Relaxed point defects in HfNbO4 (I41md)

Each is one defect in a periodic cell, named by the atoms that it adds and removes. Nearby atoms may have rearranged, and its site needn't be the most stable one. Unless it was free, the lattice is the bulk crystal's, which may come from another functional.

One interstitial Mg atom (Hf12MgNb12O48), relaxed in r2SCAN with the lattice free:
73
Lattice="-0.0257 -6.844 6.3353 -0.0224 -0.043 -12.717 10.1547 -10.2324 3.1631" pbc="T T T"
O 3.344 -5.536 -9.581
Hf 3.374 -3.485 -9.489
O 0.039 -2.098 -9.493
O 8.767 -10.312 -7.916
Hf 3.352 -6.766 -7.894
O 5.406 -6.732 -7.933
O 2.017 -3.454 -7.906
Nb 0.075 -3.423 -7.946
O 6.705 -8.89 -6.385
O 3.487 -8.286 -6.44
O 3.177 -5.58 -6.235
O 0.141 -4.774 -6.166
O 1.35 -7.4 -5.088
Hf 6.794 -10.208 -4.779
O 8.851 -10.086 -4.849
O 8.171 -13.732 -4.744
O 4.7 -10.221 -4.72
Nb 3.393 -7.109 -4.709
O 5.411 -6.823 -4.743
Nb 1.65 -5.326 -4.685
O 2.032 -3.252 -4.704
O 10.102 -12.218 -3.258
Nb 0.107 -6.863 -3.33
O 0.166 -4.72 -3.253
Nb 6.724 -13.645 -3.21
O 6.833 -11.622 -3.195
O 3.331 -5.441 -3.239
O 6.798 -8.816 -3.149
O 3.419 -8.219 -3.054
O 8.062 -13.653 -1.577
Hf 10.032 -13.326 -1.597
O 4.757 -10.313 -1.597
Nb 6.662 -10.228 -1.572
O 1.327 -6.797 -1.602
Hf 3.406 -6.743 -1.578
O 5.464 -6.733 -1.563
Nb 0.013 -3.41 -1.608
O 2.027 -3.382 -1.555
O 8.821 -10.215 -1.548
Hf 6.717 -13.643 -0.002
O 6.779 -11.566 0.03
Mg 3.4 -10.149 0.01
O 6.741 -8.86 -0.018
O 3.373 -8.035 0.045
O 0.053 -4.714 0.043
O 10.102 -12.17 0.078
O 3.386 -5.402 0.052
O 8.153 -13.746 1.54
O 8.822 -10.11 1.468
O 4.69 -10.188 1.61
Hf 6.694 -10.192 1.574
Nb 3.391 -6.893 1.582
O 5.423 -6.803 1.622
Hf 0.014 -3.305 1.564
O 2.103 -3.318 1.618
O 1.289 -6.863 1.65
Hf 10.087 -16.972 3.035
O 9.983 -12.307 3.085
O 6.856 -11.618 3.142
Hf 10.044 -10.24 3.108
Nb -0.022 -6.721 3.103
O 0.026 -4.75 3.144
Nb 6.775 -13.629 3.173
Hf 3.433 -10.141 3.173
O 6.801 -8.802 3.205
O 3.4 -8.094 3.213
O 4.789 -10.324 4.747
O 1.251 -6.785 4.673
O 8.111 -13.625 4.788
Nb 6.782 -10.204 4.783
Hf 6.806 -13.62 6.369
O 6.786 -11.544 6.412
Nb 3.412 -10.254 6.379
